Relaxed surfaces of ScIr5Ge2K (P4/mmm)

Miller indices refer to the conventional cell with roughly a = 3.9 Å, c = 10.8 Å. A slab's termination, or an adsorbate's site, needn't be the most stable one. Unless it was free, the lattice is the bulk crystal's, which may come from another functional.

A (001) slab (4 Ge, 10 Ir, 2 K and 2 Sc atoms), relaxed in r2SCAN:
18
Lattice="5.6077 0 0 0 5.6077 0 0 0 26.2424" pbc="T T F"
K 2.804 0 8.096
Ge 0 0 9.738
Ge 2.804 2.804 9.738
Ir 1.397 1.407 11.205
Ir 4.211 1.407 11.205
Ir 1.397 4.2 11.205
Ir 4.211 4.2 11.205
Sc 0 0 13.121
Ir 2.804 0 13.112
Ir 0 2.804 13.13
Sc 2.804 2.804 13.121
Ir 1.407 1.397 15.038
Ir 4.2 1.397 15.038
Ir 1.407 4.211 15.038
Ir 4.2 4.211 15.038
Ge 0 0 16.505
Ge 2.804 2.804 16.505
K 0 2.804 18.146

A (314) slab (20 Ge, 50 Ir, 10 K and 10 Sc atoms), relaxed in r2SCAN:
90
Lattice="12.0648 0 0 2.6064 12.2653 0 0 0 26.3735" pbc="T T F"
Ge 9.344 10.828 7.709
K 5.049 1.749 7.761
Ir 8.249 0.415 8.117
Ge 2.643 4.475 8.073
Ir 9.963 6.283 8.061
Sc 10.863 1.527 8.271
Ir 12.058 7.738 8.388
Ir 2.261 9.075 8.621
Ge 7.86 7.302 8.761
Ir 9.834 8.849 8.949
Sc 12.091 10.468 8.921
K 6.128 10.201 8.965
Ge 1.564 0.872 9.059
Ir 8.596 2.749 9.088
Ir 1.016 3.205 9.25
Ir 10.735 4.184 9.202
Ir 13.276 5.793 9.437
Ir 14.505 11.522 9.493
Ge 6.513 3.756 9.958
K 4.749 6.652 9.973
Ir 8.435 5.266 10.12
Ir 9.756 11.353 10.139
Ir 9.516 0.515 10.453
Sc 10.773 6.667 10.535
Ir 13.112 8.196 10.707
Ir 11.909 1.609 10.838
Ge 3.09 9.556 10.87
Ge 5.193 0.191 11.09
Ir 7.146 1.696 11.201
Ir 8.435 7.875 11.159
K 3.478 3.096 11.494
Sc 9.582 3.114 11.521
Ir 10.799 9.271 11.506
Ir 12.013 4.42 11.59
Ge 1.77 6.104 11.822
Ir 13.15 10.713 11.799
Ge 6.453 8.905 12.221
Ir 7.104 4.22 12.321
Ir 8.395 10.413 12.351
K 4.749 11.865 12.49
Ir 9.472 5.654 12.661
Sc 10.729 11.808 12.688
Ir 11.846 7.044 12.943
Ir 10.463 0.951 13.016
Ge 12.442 2.446 13.09
Ge 5.172 5.348 13.283
Ir 5.767 0.75 13.43
Ir 7.151 6.844 13.358
Ir 8.141 2.141 13.713
Sc 9.491 8.252 13.685
K 3.407 8.195 13.883
Ir 11.825 9.647 14.023
Ir 10.509 3.574 14.053
Ge 13.767 11.155 14.153
Ge 3.778 1.69 14.552
Ir 7.07 9.346 14.574
Ir 5.6 3.374 14.784
K 2.071 4.698 14.88
Sc 8.032 4.68 14.853
Ir 9.421 10.788 14.867
Ir 10.468 6.098 15.172
Ir 11.785 12.185 15.215
Ge 12.421 7.603 15.284
Ir 5.704 6.186 15.535
Ge 5.065 10.504 15.503
Ir 7.107 11.864 15.667
Sc 6.84 1.127 15.838
Ir 8.098 7.279 15.921
Ir 10.464 8.707 16.235
Ir 9.179 2.528 16.253
K 0.8 1.142 16.4
Ge 11.101 4.039 16.415
Ir 4.337 2.002 16.937
Ir 5.715 8.538 16.88
Ir 4.533 4.59 17.123
Ir 6.878 3.611 17.172
Ir 9.018 5.046 17.286
Ge 3.985 6.922 17.314
K 14.092 9.859 17.408
Ir 10.386 11.211 17.424
Sc 8.129 9.592 17.453
Ge 9.753 0.493 17.613
Ir 5.894 10.985 17.752
Ir 5.556 0.057 17.986
Sc 6.75 6.267 18.103
Ir 7.65 1.511 18.312
Ge 2.905 3.319 18.301
Ir 9.365 7.379 18.257
K 12.565 6.045 18.613
Ge 10.876 9.231 18.664

A (110) slab (8 Ge, 20 Ir, 4 K and 4 Sc atoms), relaxed in r2SCAN:
36
Lattice="5.6077 0 0 0 10.6824 0 0 0 26.7754" pbc="T T F"
Ir 1.325 8.812 8.017
Ir 4.283 8.812 8.017
K 0 5.271 8.74
Sc 2.804 0.04 9.04
Ge 2.804 7.216 9.091
Ge 2.804 3.125 9.153
Ir 0 10.641 9.425
Ir 1.365 1.878 10.563
Ir 4.243 1.878 10.563
Ir 1.452 8.742 10.612
Ir 4.155 8.742 10.612
Ge 0 3.428 11.916
K 2.804 5.36 11.953
Ge 0 7.291 11.976
Ir 2.804 10.674 11.96
Sc 0 10.607 12.123
Ir 1.394 1.966 13.353
Ir 4.213 1.966 13.353
Ir 1.409 8.716 13.422
Ir 4.198 8.716 13.422
Sc 2.804 0.075 14.653
Ir 0 0.009 14.815
Ge 2.804 3.391 14.799
K 0 5.322 14.823
Ge 2.804 7.255 14.859
Ir 1.351 1.941 16.164
Ir 4.256 1.941 16.164
Ir 1.439 8.804 16.212
Ir 4.168 8.804 16.212
Ir 2.804 0.041 17.35
Ge 0 7.558 17.623
Ge 0 3.467 17.685
Sc 0 10.642 17.735
K 2.804 5.411 18.035
Ir 1.479 1.87 18.759
Ir 4.129 1.87 18.759

A (201) slab (24 Ge, 60 Ir, 12 K and 12 Sc atoms), relaxed in r2SCAN:
108
Lattice="7.9305 0 0 0 21.7296 0 0 0 27.256" pbc="T T F"
K 1.983 5.217 7.538
Ge 0.004 18.243 7.678
Ge 3.961 18.243 7.678
Ir 0.009 8.564 8.547
Ir 3.957 8.564 8.547
Ir 1.983 18.952 8.698
Ir 5.948 18.969 8.669
Sc 3.966 21.071 8.73
Sc 7.929 21.071 8.73
Ge 3.982 2.368 8.838
Ge 7.914 2.368 8.838
Ir 1.983 10.192 8.988
Ir 5.948 10.195 8.977
Ir 0.002 11.87 9.197
Ir 3.963 11.87 9.197
Ir 1.983 1.301 9.436
K 1.983 15.501 9.388
K 5.948 15.517 9.386
Ir 5.948 1.295 9.509
Ge 3.986 6.512 9.92
Ge 7.91 6.512 9.92
Ir 1.983 7.931 10.35
Ir 5.948 7.952 10.35
Ir 3.975 18.803 10.402
Ir 7.921 18.803 10.402
Ir 1.983 20.683 10.703
Ir 5.948 20.675 10.71
Sc 0.004 9.816 10.856
Sc 3.961 9.816 10.856
Ir 0.02 0.796 11.144
Ir 3.945 0.796 11.144
Ir 1.983 11.744 11.11
Ir 5.948 11.742 11.103
Ge 3.967 13.219 11.257
Ge 7.928 13.219 11.257
K 5.948 4.161 11.43
K 1.983 4.147 11.52
Ge 3.966 16.932 11.97
Ge 7.93 16.932 11.97
Ir 0.005 7.516 12.241
Ir 3.96 7.516 12.241
Ir 1.983 18.376 12.283
Ir 5.948 18.375 12.296
Ir 1.983 9.44 12.703
Ir 5.948 9.446 12.703
Sc 0 20.278 12.677
Sc 3.965 20.278 12.677
Ir 5.948 0.457 13.05
Ir 3.968 11.402 13.022
Ir 7.927 11.402 13.022
Ir 1.983 0.447 13.067
Ge 0.003 1.903 13.327
Ge 3.963 1.903 13.327
K 1.983 14.67 13.627
K 5.948 14.668 13.629
Ge 3.968 5.706 13.929
Ge 7.928 5.706 13.929
Ir 1.983 7.152 14.206
Ir 5.948 7.161 14.189
Ir 0.003 17.936 14.234
Ir 3.962 17.936 14.234
Sc 0 9.061 14.579
Sc 3.966 9.061 14.579
Ir 1.983 19.892 14.553
Ir 5.948 19.898 14.553
Ir 3.97 0.092 15.015
Ir 7.926 0.092 15.015
Ir 1.983 10.963 14.96
Ir 5.948 10.963 14.973
Ge 0.001 12.406 15.286
Ge 3.964 12.406 15.286
K 5.948 3.461 15.736
K 1.983 3.447 15.826
Ge 0.002 16.119 15.999
Ge 3.963 16.119 15.999
Ir 3.985 6.813 16.112
Ir 7.91 6.813 16.112
Ir 5.948 17.594 16.146
Ir 1.983 17.597 16.153
Sc 3.969 19.522 16.4
Sc 7.927 19.522 16.4
Ir 1.983 8.664 16.546
Ir 5.948 8.655 16.553
Ir 0.01 10.536 16.854
Ir 3.956 10.536 16.854
Ir 1.983 21.386 16.906
Ir 5.948 21.407 16.906
Ge 0.02 1.097 17.336
Ge 3.945 1.097 17.336
Ir 1.983 6.314 17.747
Ir 5.948 6.308 17.82
K 1.983 13.821 17.87
K 5.948 13.838 17.868
Ir 3.967 17.468 18.059
Ir 7.928 17.468 18.059
Ir 1.983 19.143 18.279
Ir 5.948 19.147 18.268
Ge 0.017 5.241 18.418
Ge 3.948 5.241 18.418
Sc 0.001 8.267 18.526
Sc 3.964 8.267 18.526
Ir 1.983 10.369 18.587
Ir 5.948 10.387 18.558
Ir 3.974 20.775 18.709
Ir 7.922 20.775 18.709
Ge 3.97 11.095 19.578
Ge 7.926 11.095 19.578
K 5.948 2.392 19.718

A (101) slab (6 Ge, 15 Ir, 3 K and 3 Sc atoms), relaxed in r2SCAN with the first 11 atoms held:
27
Lattice="3.9652 0 0 0 11.3946 0 0 0 26.6956" pbc="T T F"
Ge 0 0.404 11.481
Ir 0 6.146 11.497
Ir 1.983 7.945 12.165
Ge 0 4.092 12.85
Ir 0 9.744 12.833
Ir 1.983 5.456 13.356
K 1.983 1.558 14.024
Sc 0 7.255 14.024
Ir 1.983 9.054 14.692
Ir 0 4.766 15.215
Ge 0 10.418 15.198
Ir 0 7.713 7.958
Ir 1.983 9.277 8.631
Ge 0 5.485 9.019
Ir 0 10.917 9.159
Ir 1.983 6.83 9.655
K 1.983 2.889 9.988
Sc 0 8.597 10.397
Ir 1.983 10.431 10.986
Ir 1.983 6.535 15.914
Ir 0 8.339 16.504
Ir 1.983 4.017 16.761
Ge 0 2.822 17.17
Sc 0 5.81 17.82
K 1.983 11.292 17.892
Ir 1.983 7.871 18.185
Ge 0 8.459 19.281

A (112) slab (10 Ge, 25 Ir, 5 K and 5 Sc atoms), relaxed in r2SCAN with the first 18 atoms held:
45
Lattice="5.6077 0 0 0 12.0648 0 0 0 27.408" pbc="T T F"
Ge 2.804 5.167 11.526
Ge 0 0.381 12.18
Ir 1.402 10.506 12.745
Ir 4.206 10.506 12.745
K 2.804 2.123 13.094
Ir 0 8.155 13.094
Sc 2.804 8.155 13.094
Ir 1.402 5.804 13.444
Ir 4.206 5.804 13.444
Ge 0 3.864 14.009
Ge 2.804 11.143 14.663
Ir 1.402 9.203 15.228
Ir 4.206 9.203 15.228
K 0 0.82 15.577
Sc 0 6.852 15.577
Ir 2.804 6.852 15.577
Ir 1.402 4.501 15.926
Ir 4.206 4.501 15.926
K 2.804 5.075 7.843
Ir 1.327 0.899 7.927
Ir 4.28 0.899 7.927
Sc 2.804 10.807 7.93
Ir 0 10.685 8.337
Ir 1.455 8.486 8.581
Ir 4.153 8.486 8.581
Ge 0 6.527 8.954
Ge 2.804 1.806 9.625
Ir 1.447 11.814 10.264
Ir 4.16 11.814 10.264
K 0 3.443 10.527
Ir 2.804 9.494 10.632
Sc 0 9.43 10.685
Ir 1.4 7.081 10.949
Ir 4.208 7.081 10.949
Ge 2.804 2.476 16.296
Ge 0 9.866 17.173
Ir 1.362 7.864 17.718
Ir 4.246 7.864 17.718
Ir 0 5.556 17.913
Sc 2.804 5.631 18.169
Ir 1.524 3.231 18.255
Ir 4.084 3.231 18.255
K 2.804 11.71 18.569
Ge 0 1.971 19.514
Ge 2.804 8.371 19.522

A (213) slab (14 Ge, 35 Ir, 7 K and 7 Sc atoms), relaxed in r2SCAN with the first 21 atoms held:
63
Lattice="8.8666 0 0 -1.7733 11.9338 0 0 0 26.6502" pbc="T T F"
Ir 0.887 6.461 11.748
Ir 2.66 4.348 11.81
Ir 4.433 2.235 11.872
Ge 0 0.932 12.521
Ir 3.547 6.856 12.542
Sc 5.32 4.743 12.604
K 4.433 10.71 12.604
Ir 7.093 2.63 12.666
Ge 1.773 8.554 12.687
Ir 6.207 7.251 13.336
Ir 7.98 5.138 13.398
Ir 0.887 3.025 13.459
Ge 5.32 1.723 14.108
Ir 0 7.647 14.129
Sc 1.773 5.534 14.191
K 0.887 11.501 14.191
Ir 3.547 3.421 14.253
Ge 7.093 9.345 14.274
Ir 2.66 8.042 14.923
Ir 6.207 3.816 15.047
Ir 4.433 5.929 14.985
K 6.323 8.014 7.615
Sc 7.007 2.301 7.884
Ge 3.505 5.928 7.863
Ir 5.609 4.723 7.99
Ir 0.164 0.499 8.059
Ir 8.044 4.782 8.683
Ir 2.642 0.746 8.94
Ir 0.847 2.831 8.857
Ge 5.28 11.4 8.926
Sc 3.665 3.182 9.16
K 2.637 9.094 9.274
Ir 1.774 5.218 9.356
Ir 5.228 0.958 9.541
Ge 0.022 6.963 9.467
Ir 6.203 3.49 10.248
Ir 4.414 5.664 10.184
Ir 7.946 1.413 10.287
Ir 7.091 6.071 10.948
K -0.954 9.954 10.902
Ge 3.523 0.068 11.098
Ir 1.816 1.873 11.122
Sc -0.03 3.957 11.125
Ge 5.311 7.763 11.079
Ge 1.765 2.494 15.724
Sc 7.082 6.28 15.66
Ir 5.279 8.437 15.702
Ir 0.029 4.217 15.848
Ge 3.525 10.231 15.769
K 8.008 0.371 15.997
Ir 0.874 6.714 16.507
Ir 2.628 4.619 16.644
Ir -0.915 8.807 16.555
Ir 1.809 9.216 17.197
Ge 7.155 3.391 17.395
Ir 5.328 5.088 17.434
Sc 3.407 7.037 17.487
K 4.374 1.149 17.666
Ge -0.014 10.647 17.658
Ir 6.154 7.481 17.901
Ir 4.327 9.408 17.928
Ir 7.953 5.64 18.034
Ge 3.597 4.227 18.778

A (315) slab (20 Ge, 50 Ir, 10 K and 10 Sc atoms), relaxed in r2SCAN with the first 33 atoms held:
90
Lattice="12.5392 0 0 -6.2696 12.3863 0 0 0 26.5459" pbc="T T F"
Ir -3.135 6.415 11.22
Ir 3.135 6.415 11.22
Sc -1.254 4.443 11.651
Ir 5.016 4.443 11.651
Ir 0.627 2.47 12.081
Ir 6.897 2.47 12.081
Ge 3.762 8.622 12.106
K 6.27 10.953 12.192
Ge 2.508 0.898 12.277
Ir -0.627 7.05 12.302
Ir 5.643 7.05 12.302
Ir 1.254 5.078 12.732
Sc 7.524 5.078 12.732
Ir 3.135 3.105 13.163
Ir 9.404 3.105 13.163
Ge 0 9.257 13.187
K 2.508 11.588 13.273
Ge 11.285 1.533 13.359
Ir 1.881 7.685 13.383
Ir 8.15 7.685 13.383
Ir -2.508 5.712 13.814
Sc 3.762 5.712 13.814
Ir -0.627 3.74 14.244
Ir 5.643 3.74 14.244
Ge -3.762 9.892 14.269
Ge 7.524 2.167 14.44
K -1.254 12.223 14.354
Ir -1.881 8.319 14.464
Ir 4.389 8.319 14.464
Sc 0 6.347 14.895
Ir 6.27 6.347 14.895
Ir 1.881 4.375 15.326
Ir 8.15 4.375 15.326
Ge 6.236 5.851 7.715
K -3.608 8.052 7.697
Ir 1.902 4.345 8.198
Ir 8.374 4.801 8.183
Sc 10.002 2.518 8.481
Ir 3.789 2.636 8.663
Ge 2.49 6.667 8.762
Ge -4.966 11.553 8.77
K 5.035 8.919 8.867
Ir 4.406 5.092 9.044
Ir 5.6 0.725 9.051
Sc 6.462 3.218 9.179
Ir -1.805 5.052 9.15
Ir 12.149 0.683 9.465
Ir 0.02 3.212 9.493
Ge 3.684 12.145 9.563
Ir 2.148 1.111 9.836
Ir 8.046 1.146 9.927
Ge -1.241 7.342 9.912
K 1.229 9.623 9.912
Ir 0.626 5.787 10.154
Ir 6.863 5.79 10.157
Ir 8.753 3.778 10.597
Sc 2.502 3.846 10.686
Ir 10.493 1.799 11.047
Ir 4.454 1.881 11.043
Ge 7.521 7.99 11.009
K -2.535 10.316 11.072
Ge 6.242 0.203 11.339
Ge 5.058 10.585 15.207
Ge 3.76 2.803 15.546
Ir 6.837 8.907 15.515
Ir 0.783 8.99 15.508
K 1.29 0.498 15.604
Sc 8.784 6.927 15.862
Ir 2.529 7.014 15.947
Ir -1.882 4.996 16.385
Ir 4.424 5.006 16.374
Ir 3.238 9.64 16.603
K 10.057 1.177 16.684
Ge 0.013 3.456 16.655
Ir -3.342 9.612 16.688
Ir -1.281 7.595 17.04
Ge 1.356 11.037 17.017
Ir -0.815 10.1 17.168
Ir 0.528 5.754 17.391
Sc 4.795 7.567 17.392
Ir 6.87 5.705 17.503
Ir 5.668 10.048 17.505
Ge -2.577 11.581 17.732
K 6.097 1.857 17.825
Ge 8.784 4.123 17.782
Ir 7.491 8.15 17.884
Sc 1.313 8.258 18.081
Ir 2.884 5.914 18.325
Ir -3.151 6.444 18.344
Ge 5.046 4.958 18.831
